Relaxed structures from a DFT study of these cases:
- a 2-atom Au cluster on α-cristobalite SiO2(101) with 4.9 single silanols per nm²
- a single Au adatom on α-cristobalite SiO2(101) with 4.9 single silanols per nm²
- a 3-atom Au cluster on α-cristobalite SiO2(101) with 4.9 single silanols per nm²
- a 4-atom Au cluster on α-cristobalite SiO2(101) with 4.9 single silanols per nm²
- a 5-atom Au cluster on α-cristobalite SiO2(101) with 4.9 single silanols per nm²
- a 6-atom Au cluster on α-cristobalite SiO2(101) with 4.9 single silanols per nm²

They can include metastable forms and reference structures, such as a clean host or a free molecule. Learned potentials proposed many of the starting structures, and made any amorphous part.

A slab (Au5H16O64Si32, net moment 1 μB), relaxed in rev-vdW-DF2 with the first 40 atoms held:
117
Lattice="12.8567 0 0 -2.0524 12.6918 0 0 0 26.8" pbc="T T F"
H 7.08 2.814 2
H 3.353 5.987 2
H -0.375 9.16 2
H 8.755 12.333 2
H 1.73 0.184 2.474
H 10.859 3.357 2.474
H 7.132 6.53 2.474
H 3.405 9.703 2.474
O 5.86 1.102 3.332
O 2.133 4.275 3.332
O 11.262 7.448 3.332
O 7.535 10.621 3.332
Si 6.589 2.542 3.355
Si 2.862 5.715 3.355
Si -0.866 8.888 3.355
Si 8.264 12.061 3.355
Si 2.254 0.294 3.843
O 9.267 0.518 3.774
Si 11.383 3.467 3.843
O 5.539 3.691 3.774
Si 7.656 6.64 3.843
O 1.812 6.864 3.774
Si 3.929 9.813 3.843
O 10.941 10.037 3.774
O 0 2.816 3.898
O 9.129 5.989 3.898
O 5.402 9.162 3.898
O 1.675 12.335 3.898
Si 5.232 0.017 4.345
O 2.383 1.84 4.29
Si 1.505 3.19 4.345
O 11.512 5.013 4.29
Si 10.634 6.363 4.345
O 7.785 8.186 4.29
Si 6.907 9.536 4.345
O 4.058 11.359 4.29
O 7.806 2.578 4.414
O 4.078 5.75 4.414
O 0.351 8.923 4.414
O 9.48 12.096 4.414
Si 9.106 1.715 4.872
O 10.416 2.673 4.891
Si 5.379 4.89 4.88
O 6.689 5.85 4.891
Si 1.648 8.062 4.866
O 2.963 9.017 4.892
Si 10.778 11.235 4.862
O -0.765 12.189 4.892
O 1.515 3.828 5.842
O 10.652 7.016 5.833
O 6.979 10.152 5.848
O 5.277 0.626 5.854
O 10.537 10.633 6.35
O 8.894 1.129 6.373
O 5.183 4.355 6.407
O 1.405 7.48 6.36
O 9.267 5.269 7.25
Si 4.646 0.371 7.326
O 0.168 2.096 7.308
Si 0.894 3.551 7.318
Si 10.026 6.709 7.294
O 5.526 8.465 7.288
Si 6.327 9.886 7.3
O 1.806 11.639 7.329
O 5.287 11.088 7.621
O 3.622 1.581 7.666
O -0.179 4.711 7.695
O 8.956 7.879 7.681
Si 9.453 1.3 7.899
Si 1.948 7.64 7.886
Si -1.736 10.812 7.858
O 10.921 0.629 8.043
Si 5.695 4.508 7.954
O 3.428 6.972 7.997
O -0.281 10.106 7.975
O 7.179 3.878 8.129
O 9.584 2.862 8.319
O 2.123 9.198 8.327
O -1.564 12.365 8.275
Si 12.455 1.033 8.411
O 2.089 3.608 8.422
Si 8.734 4.243 8.409
O 5.811 6.069 8.431
O 11.2 6.757 8.409
Si 4.928 7.427 8.388
Si 1.226 10.557 8.399
O 5.821 0.379 8.462
O 7.459 9.873 8.472
Si 3.382 2.708 8.823
Si -0.356 5.865 8.834
Si 8.818 9.043 8.807
Si 5.102 12.2 8.793
O 8.423 0.517 8.891
O 4.672 3.697 8.921
O 0.943 6.843 8.872
O 10.08 10.058 8.862
O 12.497 1.627 9.921
O 8.91 4.949 9.879
O 4.998 8.151 9.887
H 5.064 9.13 9.945
O 1.308 11.275 9.871
O 3.037 1.986 10.249
O 4.943 11.296 10.156
H 3.263 1.042 10.334
H 0.487 1.936 10.288
H 9.798 4.875 10.28
O -0.635 5.129 10.258
O 8.749 8.396 10.328
H 8.447 7.471 10.405
H 1.097 10.676 10.626
H 4.803 11.724 11.014
H -0.513 5.647 11.087
Au 11.016 8.538 11.334
Au 3.278 7.696 11.481
Au 0.738 8.428 11.655
Au 1.784 6.446 13.235
Au -0.893 6.852 13.19

A slab (Au6H16O64Si32), relaxed in r2SCAN+rVV10 with the first 40 atoms held:
118
Lattice="12.8567 0 0 -2.0524 12.6918 0 0 0 26.8" pbc="T T F"
H 7.08 2.814 2
H 3.353 5.987 2
H -0.375 9.16 2
H 8.755 12.333 2
H 1.73 0.184 2.474
H 10.859 3.357 2.474
H 7.132 6.53 2.474
H 3.405 9.703 2.474
O 5.86 1.102 3.332
O 2.133 4.275 3.332
O 11.262 7.448 3.332
O 7.535 10.621 3.332
Si 6.589 2.542 3.355
Si 2.862 5.715 3.355
Si -0.866 8.888 3.355
Si 8.264 12.061 3.355
Si 2.254 0.294 3.843
O 9.267 0.518 3.774
Si 11.383 3.467 3.843
O 5.539 3.691 3.774
Si 7.656 6.64 3.843
O 1.812 6.864 3.774
Si 3.929 9.813 3.843
O 10.941 10.037 3.774
O 0 2.816 3.898
O 9.129 5.989 3.898
O 5.402 9.162 3.898
O 1.675 12.335 3.898
Si 5.232 0.017 4.345
O 2.383 1.84 4.29
Si 1.505 3.19 4.345
O 11.512 5.013 4.29
Si 10.634 6.363 4.345
O 7.785 8.186 4.29
Si 6.907 9.536 4.345
O 4.058 11.359 4.29
O 7.806 2.578 4.414
O 4.078 5.75 4.414
O 0.351 8.923 4.414
O 9.48 12.096 4.414
Si 9.104 1.72 4.844
Si 10.78 11.24 4.847
O 10.408 2.672 4.866
Si 5.378 4.893 4.854
O 6.681 5.848 4.865
Si 1.649 8.063 4.852
O 2.951 9.021 4.867
O -0.772 12.193 4.865
O 1.545 3.817 5.83
O 10.617 7.001 5.833
O 6.956 10.178 5.821
O 5.268 0.617 5.853
O 8.882 1.122 6.323
O 1.442 7.479 6.344
O 10.592 10.659 6.341
O 5.182 4.327 6.353
O 0.063 2.165 7.226
O 5.517 8.459 7.192
Si 4.598 0.374 7.298
Si 0.885 3.56 7.279
O 9.264 5.312 7.313
Si 10.015 6.744 7.312
Si 6.289 9.879 7.25
O 1.72 11.669 7.26
O -0.115 4.778 7.62
O 5.237 11.064 7.585
O 3.625 1.597 7.666
O 8.976 7.919 7.716
Si 9.403 1.321 7.84
Si 5.7 4.506 7.879
Si 1.955 7.663 7.869
Si 11.071 10.883 7.869
O 10.858 0.646 8.016
O 7.166 3.863 8.056
O 3.437 7.058 8.05
O -0.333 10.217 8.119
O 9.554 2.871 8.233
O 2.069 9.235 8.247
O -1.647 12.449 8.236
Si 12.377 1.111 8.332
O 5.826 6.069 8.288
Si 4.975 7.435 8.334
Si 1.209 10.589 8.348
O 2.042 3.537 8.408
Si 8.7 4.238 8.396
O 11.22 6.787 8.387
O 7.427 9.911 8.393
O 5.717 0.252 8.477
Si 5.072 12.188 8.731
O 8.324 0.564 8.784
Si 3.392 2.736 8.809
O 4.657 3.739 8.839
Si -0.344 5.895 8.772
Si 8.77 9.097 8.806
O 10.02 10.121 8.821
O 0.942 6.882 8.851
O -0.303 1.899 9.742
O 5.136 8.19 9.778
O 8.795 4.819 9.898
O 1.396 11.217 9.865
H 2.138 11.816 10.021
O -0.687 5.189 10.191
H 4.86 10.48 10.184
O 5.043 11.432 10.199
O 3.266 2.07 10.275
H -0.366 4.293 10.342
H 9.661 5.018 10.271
H 5.938 7.989 10.274
O 8.548 8.443 10.274
H 12.393 1.413 10.57
H 2.401 1.776 10.59
H 8.714 9.035 11.02
Au 7.287 11.644 11.172
Au -0.375 11.905 11.272
Au 9.869 11.598 11.416
Au 10.45 0.768 12.702
Au 0.384 0.832 12.812
Au 11.747 2.614 13.976

A slab (Au6H16O64Si32), relaxed in r2SCAN+rVV10 with the first 40 atoms held:
118
Lattice="12.8567 0 0 -2.0524 12.6918 0 0 0 26.8" pbc="T T F"
H 7.08 2.814 2
H 3.353 5.987 2
H -0.375 9.16 2
H 8.755 12.333 2
H 1.73 0.184 2.474
H 10.859 3.357 2.474
H 7.132 6.53 2.474
H 3.405 9.703 2.474
O 5.86 1.102 3.332
O 2.133 4.275 3.332
O 11.262 7.448 3.332
O 7.535 10.621 3.332
Si 6.589 2.542 3.355
Si 2.862 5.715 3.355
Si -0.866 8.888 3.355
Si 8.264 12.061 3.355
Si 2.254 0.294 3.843
O 9.267 0.518 3.774
Si 11.383 3.467 3.843
O 5.539 3.691 3.774
Si 7.656 6.64 3.843
O 1.812 6.864 3.774
Si 3.929 9.813 3.843
O 10.941 10.037 3.774
O 0 2.816 3.898
O 9.129 5.989 3.898
O 5.402 9.162 3.898
O 1.675 12.335 3.898
Si 5.232 0.017 4.345
O 2.383 1.84 4.29
Si 1.505 3.19 4.345
O 11.512 5.013 4.29
Si 10.634 6.363 4.345
O 7.785 8.186 4.29
Si 6.907 9.536 4.345
O 4.058 11.359 4.29
O 7.806 2.578 4.414
O 4.078 5.75 4.414
O 0.351 8.923 4.414
O 9.48 12.096 4.414
Si 10.779 11.241 4.842
Si 9.106 1.721 4.855
O 10.408 2.677 4.864
Si 5.376 4.889 4.852
O 6.678 5.849 4.867
Si 1.649 8.064 4.854
O 2.955 9.017 4.866
O -0.774 12.192 4.866
O 5.263 0.648 5.83
O 1.523 3.832 5.826
O 10.67 7.007 5.822
O 6.93 10.13 5.856
O 5.175 4.3 6.343
O 10.544 10.657 6.323
O 8.927 1.159 6.357
O 1.448 7.489 6.352
O 0.085 2.162 7.248
O 9.196 5.318 7.193
Si 9.985 6.73 7.247
O 1.733 11.672 7.207
Si 4.593 0.385 7.273
Si 0.868 3.578 7.277
O 5.398 8.519 7.273
Si 6.244 9.905 7.298
O 3.581 1.598 7.612
O -0.154 4.779 7.628
O 8.954 7.931 7.58
O 5.289 11.147 7.651
Si 11.053 10.869 7.841
Si 9.411 1.367 7.892
Si 5.654 4.501 7.878
Si 1.897 7.702 7.893
O -0.355 10.19 8.021
O 10.88 0.745 8.126
O 7.135 3.91 8.108
O 5.753 6.076 8.238
O 3.356 7.051 8.153
O -1.644 12.425 8.227
O 9.529 2.934 8.279
O 2.025 9.269 8.261
Si 1.169 10.643 8.329
O 5.744 0.377 8.408
Si 12.43 1.109 8.378
O 2.035 3.592 8.396
Si 8.677 4.3 8.353
O 11.119 6.747 8.396
Si 4.899 7.432 8.361
O 7.356 9.781 8.482
Si 8.776 9.046 8.735
O 8.355 0.601 8.838
Si 3.348 2.716 8.763
O 4.621 3.717 8.839
Si -0.408 5.903 8.769
O 0.85 6.916 8.84
O 9.955 10.137 8.778
Si 5.048 12.275 8.804
O 1.35 11.467 9.714
O -0.201 1.761 9.849
O 8.869 5.052 9.791
O 5.108 8.043 9.88
H 5.842 8.652 10.03
H 0.684 1.669 10.228
O 2.999 2.01 10.184
H 9.745 4.977 10.194
O -0.766 5.211 10.194
H 8.603 7.347 10.209
O 8.765 8.303 10.204
O 4.936 11.601 10.267
H 3.387 1.148 10.376
H -0.304 4.404 10.446
H 1.15 11.013 10.554
H 4.078 11.302 10.598
Au 10.985 8.706 11.241
Au 3.331 8.748 11.285
Au 0.713 8.559 11.458
Au -0.668 10.615 12.552
Au 2.117 10.513 12.733
Au 0.725 12.5 13.669

A slab (Au6H16O64Si32), relaxed in r2SCAN+rVV10 with the first 40 atoms held:
118
Lattice="12.8567 0 0 -2.0524 12.6918 0 0 0 26.8" pbc="T T F"
H 7.08 2.814 2
H 3.353 5.987 2
H -0.375 9.16 2
H 8.755 12.333 2
H 1.73 0.184 2.474
H 10.859 3.357 2.474
H 7.132 6.53 2.474
H 3.405 9.703 2.474
O 5.86 1.102 3.332
O 2.133 4.275 3.332
O 11.262 7.448 3.332
O 7.535 10.621 3.332
Si 6.589 2.542 3.355
Si 2.862 5.715 3.355
Si -0.866 8.888 3.355
Si 8.264 12.061 3.355
Si 2.254 0.294 3.843
O 9.267 0.518 3.774
Si 11.383 3.467 3.843
O 5.539 3.691 3.774
Si 7.656 6.64 3.843
O 1.812 6.864 3.774
Si 3.929 9.813 3.843
O 10.941 10.037 3.774
O 0 2.816 3.898
O 9.129 5.989 3.898
O 5.402 9.162 3.898
O 1.675 12.335 3.898
Si 5.232 0.017 4.345
O 2.383 1.84 4.29
Si 1.505 3.19 4.345
O 11.512 5.013 4.29
Si 10.634 6.363 4.345
O 7.785 8.186 4.29
Si 6.907 9.536 4.345
O 4.058 11.359 4.29
O 7.806 2.578 4.414
O 4.078 5.75 4.414
O 0.351 8.923 4.414
O 9.48 12.096 4.414
Si 10.779 11.241 4.842
Si 9.107 1.721 4.855
O 10.408 2.677 4.864
Si 5.376 4.89 4.852
O 6.678 5.849 4.867
Si 1.649 8.064 4.854
O 2.955 9.017 4.866
O -0.773 12.192 4.866
O 5.261 0.644 5.831
O 1.523 3.834 5.825
O 10.671 7.008 5.821
O 6.929 10.131 5.855
O 5.175 4.301 6.344
O 10.547 10.658 6.324
O 8.927 1.161 6.358
O 1.447 7.487 6.35
O 0.087 2.161 7.246
O 9.195 5.319 7.191
Si 9.985 6.731 7.246
O 1.728 11.678 7.222
Si 4.592 0.389 7.276
Si 0.867 3.58 7.275
O 5.394 8.523 7.272
Si 6.243 9.909 7.298
O 3.584 1.606 7.61
O -0.158 4.779 7.626
O 8.953 7.933 7.576
O 5.288 11.151 7.65
Si 11.053 10.87 7.844
Si 9.411 1.369 7.893
Si 5.654 4.504 7.877
Si 1.896 7.702 7.891
O -0.355 10.192 8.029
O 10.88 0.748 8.127
O 7.134 3.912 8.108
O 3.355 7.051 8.15
O 5.756 6.081 8.234
O -1.646 12.425 8.23
O 9.528 2.937 8.281
O 2.025 9.269 8.257
Si 1.169 10.641 8.34
O 5.744 0.382 8.411
Si 12.43 1.111 8.378
O 2.033 3.596 8.396
Si 8.676 4.303 8.352
O 11.118 6.747 8.396
Si 4.898 7.434 8.359
O 7.356 9.783 8.48
Si 8.774 9.046 8.733
O 8.356 0.603 8.839
Si 3.347 2.722 8.762
O 4.619 3.725 8.841
Si -0.409 5.902 8.768
O 0.849 6.915 8.838
O 9.954 10.135 8.778
Si 5.048 12.278 8.805
O 1.355 11.45 9.734
O -0.2 1.766 9.848
O 8.868 5.058 9.789
O 5.101 8.044 9.877
H 5.846 8.637 10.039
H 0.687 1.679 10.225
O 2.998 2.012 10.18
H 9.742 4.979 10.196
O -0.767 5.21 10.193
H 8.606 7.339 10.198
O 8.755 8.297 10.2
O 4.936 11.603 10.267
H 3.393 1.154 10.373
H -0.306 4.403 10.444
H 1.173 10.976 10.567
H 4.079 11.295 10.592
Au 3.317 8.749 11.271
Au 10.964 8.707 11.253
Au 0.697 8.56 11.434
Au -0.681 10.54 12.661
Au 2.104 10.457 12.786
Au 0.712 12.355 13.887

A slab (Au6H16O64Si32), relaxed in r2SCAN+rVV10 with the first 40 atoms held:
118
Lattice="12.8567 0 0 -2.0524 12.6918 0 0 0 26.8" pbc="T T F"
H 7.08 2.814 2
H 3.353 5.987 2
H -0.375 9.16 2
H 8.755 12.333 2
H 1.73 0.184 2.474
H 10.859 3.357 2.474
H 7.132 6.53 2.474
H 3.405 9.703 2.474
O 5.86 1.102 3.332
O 2.133 4.275 3.332
O 11.262 7.448 3.332
O 7.535 10.621 3.332
Si 6.589 2.542 3.355
Si 2.862 5.715 3.355
Si -0.866 8.888 3.355
Si 8.264 12.061 3.355
Si 2.254 0.294 3.843
O 9.267 0.518 3.774
Si 11.383 3.467 3.843
O 5.539 3.691 3.774
Si 7.656 6.64 3.843
O 1.812 6.864 3.774
Si 3.929 9.813 3.843
O 10.941 10.037 3.774
O 0 2.816 3.898
O 9.129 5.989 3.898
O 5.402 9.162 3.898
O 1.675 12.335 3.898
Si 5.232 0.017 4.345
O 2.383 1.84 4.29
Si 1.505 3.19 4.345
O 11.512 5.013 4.29
Si 10.634 6.363 4.345
O 7.785 8.186 4.29
Si 6.907 9.536 4.345
O 4.058 11.359 4.29
O 7.806 2.578 4.414
O 4.078 5.75 4.414
O 0.351 8.923 4.414
O 9.48 12.096 4.414
Si 9.102 1.72 4.846
Si 5.375 4.892 4.845
O 10.411 2.671 4.867
O 6.682 5.843 4.867
Si 1.65 8.065 4.853
O 2.954 9.019 4.866
Si 10.78 11.24 4.861
O -0.774 12.195 4.865
O 5.252 0.663 5.823
O 1.575 3.812 5.831
O 10.674 6.967 5.844
O 6.917 10.168 5.831
O 8.871 1.147 6.333
O 5.148 4.298 6.329
O 1.449 7.485 6.347
O 10.596 10.708 6.379
O 1.815 11.627 7.23
Si 4.636 0.358 7.278
O 0.142 2.134 7.262
Si 0.934 3.547 7.277
O 9.267 5.305 7.318
Si 10.057 6.716 7.312
O 5.579 8.448 7.289
Si 6.306 9.893 7.301
O -0.094 4.741 7.612
O 3.586 1.532 7.668
O 9.05 7.925 7.659
O 5.245 11.048 7.68
Si 9.409 1.308 7.848
Si 5.72 4.482 7.829
Si 1.996 7.662 7.864
Si 11.097 10.87 7.915
O 10.89 0.671 7.956
O 7.175 3.802 7.956
O 3.463 7.013 8.012
O -0.278 10.261 8.096
O 5.857 6.028 8.244
Si 12.39 1.096 8.342
O 9.554 2.86 8.284
O 2.102 9.219 8.274
O 5.811 0.382 8.379
O 2.082 3.53 8.42
Si 8.683 4.222 8.369
O 11.238 6.712 8.425
Si 4.992 7.393 8.374
O 7.503 9.935 8.386
Si 1.273 10.6 8.369
O -1.663 12.427 8.376
O 8.408 0.495 8.807
Si 3.426 2.704 8.766
O 4.694 3.704 8.822
Si -0.284 5.863 8.76
O 0.971 6.874 8.841
Si 8.803 9.063 8.789
Si 5.069 12.21 8.798
O 10.078 10.058 8.867
O 12.475 1.806 9.832
O 8.779 4.928 9.832
O 1.455 11.296 9.831
H -0.327 2.773 9.899
O 5.039 7.985 9.874
O -0.433 4.983 10.124
H 5.865 8.32 10.237
O 8.474 8.365 10.216
H 2.324 11.217 10.244
O 4.822 11.489 10.222
O 3.356 2.089 10.283
H 8.725 7.442 10.329
H 3.066 1.176 10.392
H 8.568 4.34 10.58
H -0.532 5.414 10.975
H 4.961 12 11.038
Au 5.707 2.321 11.068
Au 10.763 1.278 11.387
Au 8.253 2.066 11.422
Au 6.465 0.712 12.97
Au 9.205 0.137 13.082
Au 5.384 11.625 14.568

A slab (Au6H16O64Si32), relaxed in r2SCAN+rVV10 with the first 40 atoms held:
118
Lattice="12.8567 0 0 -2.0524 12.6918 0 0 0 26.8" pbc="T T F"
H 7.08 2.814 2
H 3.353 5.987 2
H -0.375 9.16 2
H 8.755 12.333 2
H 1.73 0.184 2.474
H 10.859 3.357 2.474
H 7.132 6.53 2.474
H 3.405 9.703 2.474
O 5.86 1.102 3.332
O 2.133 4.275 3.332
O 11.262 7.448 3.332
O 7.535 10.621 3.332
Si 6.589 2.542 3.355
Si 2.862 5.715 3.355
Si -0.866 8.888 3.355
Si 8.264 12.061 3.355
Si 2.254 0.294 3.843
O 9.267 0.518 3.774
Si 11.383 3.467 3.843
O 5.539 3.691 3.774
Si 7.656 6.64 3.843
O 1.812 6.864 3.774
Si 3.929 9.813 3.843
O 10.941 10.037 3.774
O 0 2.816 3.898
O 9.129 5.989 3.898
O 5.402 9.162 3.898
O 1.675 12.335 3.898
Si 5.232 0.017 4.345
O 2.383 1.84 4.29
Si 1.505 3.19 4.345
O 11.512 5.013 4.29
Si 10.634 6.363 4.345
O 7.785 8.186 4.29
Si 6.907 9.536 4.345
O 4.058 11.359 4.29
O 7.806 2.578 4.414
O 4.078 5.75 4.414
O 0.351 8.923 4.414
O 9.48 12.096 4.414
Si 1.649 8.068 4.849
Si 10.778 11.238 4.844
Si 9.104 1.718 4.855
O 10.407 2.673 4.864
Si 5.378 4.894 4.859
O 6.68 5.849 4.865
O 2.957 9.017 4.864
O -0.775 12.191 4.864
O 5.273 0.646 5.832
O 1.51 3.816 5.833
O 10.642 7.011 5.818
O 6.982 10.126 5.846
O 8.902 1.14 6.349
O 10.553 10.641 6.323
O 5.183 4.366 6.377
O 1.431 7.521 6.351
O 9.216 5.297 7.219
O 1.758 11.658 7.202
Si 4.614 0.373 7.277
O 0.092 2.145 7.287
Si 0.861 3.567 7.289
Si 9.984 6.721 7.255
O 5.474 8.505 7.28
Si 6.315 9.893 7.287
O 3.609 1.584 7.632
O -0.167 4.763 7.632
O 8.947 7.909 7.622
O 5.329 11.128 7.579
Si 11.083 10.848 7.835
Si 9.401 1.325 7.882
Si 5.656 4.537 7.919
Si 1.914 7.704 7.883
O -0.314 10.186 8.005
O 10.869 0.688 8.075
O 7.133 3.934 8.13
O 3.384 7.058 8.063
O -1.638 12.405 8.216
O 9.508 2.888 8.271
O 2.055 9.258 8.319
Si 1.202 10.635 8.333
O 5.766 0.336 8.415
Si 12.407 1.071 8.382
O 2.045 3.582 8.392
Si 8.689 4.273 8.371
O 5.744 6.094 8.375
O 11.149 6.753 8.365
Si 4.905 7.467 8.381
O 7.427 9.831 8.469
O 8.359 0.545 8.844
Si 3.358 2.715 8.767
Si -0.389 5.902 8.762
O 0.873 6.909 8.819
Si 8.813 9.047 8.762
O 10.037 10.086 8.805
Si 5.065 12.207 8.758
O 4.621 3.724 8.855
O 1.373 11.465 9.72
O 8.903 4.979 9.823
O 12.526 1.654 9.883
O 5.069 8.163 9.873
H 5.168 9.128 9.931
O 4.915 11.336 10.126
H 0.535 1.926 10.206
O 3.039 2.002 10.193
H 9.792 4.919 10.198
O -0.7 5.158 10.171
O 8.821 8.339 10.25
H 3.277 1.07 10.269
H 8.386 7.479 10.326
H 1.405 10.967 10.566
H 4.14 11.434 10.693
H -0.349 5.601 10.965
Au 11.005 8.205 11.315
Au 3.245 7.818 11.372
Au 2.051 5.501 11.78
Au 0.671 7.719 11.907
Au -0.281 10.107 12.243
Au 2.374 10.085 12.455

A slab (Au6H16O64Si32), relaxed in r2SCAN+rVV10 with the first 40 atoms held:
118
Lattice="12.8567 0 0 -2.0524 12.6918 0 0 0 26.8" pbc="T T F"
H 7.08 2.814 2
H 3.353 5.987 2
H -0.375 9.16 2
H 8.755 12.333 2
H 1.73 0.184 2.474
H 10.859 3.357 2.474
H 7.132 6.53 2.474
H 3.405 9.703 2.474
O 5.86 1.102 3.332
O 2.133 4.275 3.332
O 11.262 7.448 3.332
O 7.535 10.621 3.332
Si 6.589 2.542 3.355
Si 2.862 5.715 3.355
Si -0.866 8.888 3.355
Si 8.264 12.061 3.355
Si 2.254 0.294 3.843
O 9.267 0.518 3.774
Si 11.383 3.467 3.843
O 5.539 3.691 3.774
Si 7.656 6.64 3.843
O 1.812 6.864 3.774
Si 3.929 9.813 3.843
O 10.941 10.037 3.774
O 0 2.816 3.898
O 9.129 5.989 3.898
O 5.402 9.162 3.898
O 1.675 12.335 3.898
Si 5.232 0.017 4.345
O 2.383 1.84 4.29
Si 1.505 3.19 4.345
O 11.512 5.013 4.29
Si 10.634 6.363 4.345
O 7.785 8.186 4.29
Si 6.907 9.536 4.345
O 4.058 11.359 4.29
O 7.806 2.578 4.414
O 4.078 5.75 4.414
O 0.351 8.923 4.414
O 9.48 12.096 4.414
Si 9.104 1.721 4.843
Si 10.781 11.24 4.846
O 10.407 2.672 4.863
Si 5.378 4.894 4.853
O 6.68 5.848 4.861
Si 1.649 8.063 4.851
O 2.951 9.021 4.864
O -0.773 12.193 4.862
O 1.545 3.815 5.829
O 10.616 6.998 5.833
O 6.955 10.175 5.82
O 5.266 0.611 5.855
O 8.878 1.126 6.321
O 1.444 7.484 6.344
O 10.596 10.663 6.341
O 5.186 4.331 6.352
O 0.06 2.159 7.212
O 5.512 8.457 7.189
Si 6.285 9.876 7.247
Si 4.597 0.368 7.299
Si 0.883 3.553 7.274
O 9.262 5.306 7.307
Si 10.012 6.737 7.31
O 1.717 11.665 7.263
O -0.117 4.771 7.616
O 5.235 11.062 7.577
O 3.626 1.592 7.668
O 8.972 7.911 7.714
Si 9.396 1.32 7.838
Si 5.696 4.51 7.88
Si 1.947 7.662 7.872
Si 11.064 10.884 7.872
O 10.852 0.649 8.009
O 7.162 3.871 8.065
O 3.431 7.064 8.057
O -0.34 10.223 8.129
O 9.543 2.869 8.236
O -1.661 12.448 8.246
Si 12.369 1.115 8.325
O 5.816 6.072 8.291
Si 4.969 7.439 8.335
O 2.055 9.233 8.258
O 2.038 3.526 8.403
Si 8.698 4.24 8.397
O 11.216 6.777 8.384
O 7.422 9.904 8.388
Si 1.203 10.591 8.354
O 5.715 0.242 8.478
Si 5.072 12.18 8.73
O 8.32 0.558 8.781
Si 3.39 2.733 8.808
O 4.65 3.74 8.833
Si -0.348 5.886 8.768
O 0.933 6.876 8.847
Si 8.765 9.089 8.802
O 10.013 10.112 8.814
O 12.543 1.919 9.723
O 5.132 8.197 9.777
O 8.804 4.826 9.895
O 1.397 11.224 9.868
H 2.141 11.823 10.011
O -0.688 5.174 10.185
H 4.848 10.469 10.171
O 5.047 11.417 10.192
O 3.274 2.076 10.278
H -0.384 4.269 10.319
H 9.675 5.015 10.26
H 5.948 8.015 10.259
O 8.54 8.436 10.269
H 12.415 1.447 10.566
H 2.417 1.759 10.592
H 8.695 9.035 11.012
Au 7.321 11.571 11.133
Au -0.349 11.944 11.287
Au 9.896 11.572 11.432
Au 10.424 0.783 12.6
Au 0.356 0.888 12.759
Au 11.67 2.721 13.785

A slab (Au6H16O64Si32), relaxed in r2SCAN+rVV10 with the first 40 atoms held:
118
Lattice="12.8567 0 0 -2.0524 12.6918 0 0 0 26.8" pbc="T T F"
H 7.08 2.814 2
H 3.353 5.987 2
H -0.375 9.16 2
H 8.755 12.333 2
H 1.73 0.184 2.474
H 10.859 3.357 2.474
H 7.132 6.53 2.474
H 3.405 9.703 2.474
O 5.86 1.102 3.332
O 2.133 4.275 3.332
O 11.262 7.448 3.332
O 7.535 10.621 3.332
Si 6.589 2.542 3.355
Si 2.862 5.715 3.355
Si -0.866 8.888 3.355
Si 8.264 12.061 3.355
Si 2.254 0.294 3.843
O 9.267 0.518 3.774
Si 11.383 3.467 3.843
O 5.539 3.691 3.774
Si 7.656 6.64 3.843
O 1.812 6.864 3.774
Si 3.929 9.813 3.843
O 10.941 10.037 3.774
O 0 2.816 3.898
O 9.129 5.989 3.898
O 5.402 9.162 3.898
O 1.675 12.335 3.898
Si 5.232 0.017 4.345
O 2.383 1.84 4.29
Si 1.505 3.19 4.345
O 11.512 5.013 4.29
Si 10.634 6.363 4.345
O 7.785 8.186 4.29
Si 6.907 9.536 4.345
O 4.058 11.359 4.29
O 7.806 2.578 4.414
O 4.078 5.75 4.414
O 0.351 8.923 4.414
O 9.48 12.096 4.414
Si 10.778 11.241 4.841
Si 9.107 1.722 4.853
O 10.407 2.677 4.86
Si 5.376 4.89 4.851
O 6.677 5.848 4.864
Si 1.649 8.065 4.854
O 2.954 9.017 4.862
O -0.774 12.191 4.862
O 5.263 0.646 5.828
O 1.521 3.831 5.825
O 10.67 7.006 5.82
O 6.927 10.124 5.858
O 5.176 4.305 6.344
O 10.539 10.662 6.322
O 8.931 1.164 6.357
O 1.454 7.493 6.353
O 0.084 2.159 7.246
O 9.192 5.318 7.189
Si 9.981 6.729 7.243
O 1.729 11.668 7.195
Si 4.59 0.379 7.269
Si 0.866 3.575 7.274
O 5.393 8.516 7.276
Si 6.242 9.9 7.3
O 3.58 1.592 7.607
O -0.158 4.775 7.623
O 8.952 7.931 7.57
O 5.29 11.143 7.654
Si 11.044 10.87 7.84
Si 9.407 1.373 7.893
Si 5.646 4.501 7.88
Si 1.891 7.705 7.898
O -0.362 10.194 8.014
O 10.876 0.756 8.135
O 7.13 3.918 8.112
O 5.739 6.074 8.247
O 3.349 7.06 8.168
O -1.657 12.424 8.231
O 9.519 2.939 8.283
O 2.01 9.271 8.27
Si 1.16 10.647 8.322
O 5.74 0.367 8.404
Si 12.428 1.112 8.381
O 2.034 3.588 8.391
Si 8.671 4.306 8.353
O 11.116 6.744 8.391
Si 4.893 7.435 8.368
O 7.353 9.77 8.484
Si 8.775 9.038 8.733
O 8.349 0.604 8.831
Si 3.343 2.708 8.758
O 4.615 3.709 8.835
Si -0.414 5.897 8.764
O 0.843 6.909 8.834
O 9.95 10.132 8.776
Si 5.046 12.274 8.804
O 1.338 11.488 9.696
O -0.193 1.768 9.849
O 8.867 5.063 9.788
O 5.117 8.052 9.882
H 5.859 8.657 10.013
H 0.701 1.688 10.211
O 2.991 1.997 10.175
H 9.748 4.995 10.182
O -0.778 5.2 10.185
H 8.588 7.329 10.187
O 8.766 8.282 10.194
H 3.355 1.12 10.349
O 4.944 11.611 10.27
H -0.333 4.382 10.427
H 1.164 11.048 10.549
H 4.095 11.288 10.602
Au 11.036 8.588 11.183
Au 3.375 8.799 11.309
Au 0.755 8.522 11.469
Au -0.702 10.585 12.448
Au 2.085 10.558 12.693
Au 0.62 12.558 13.499
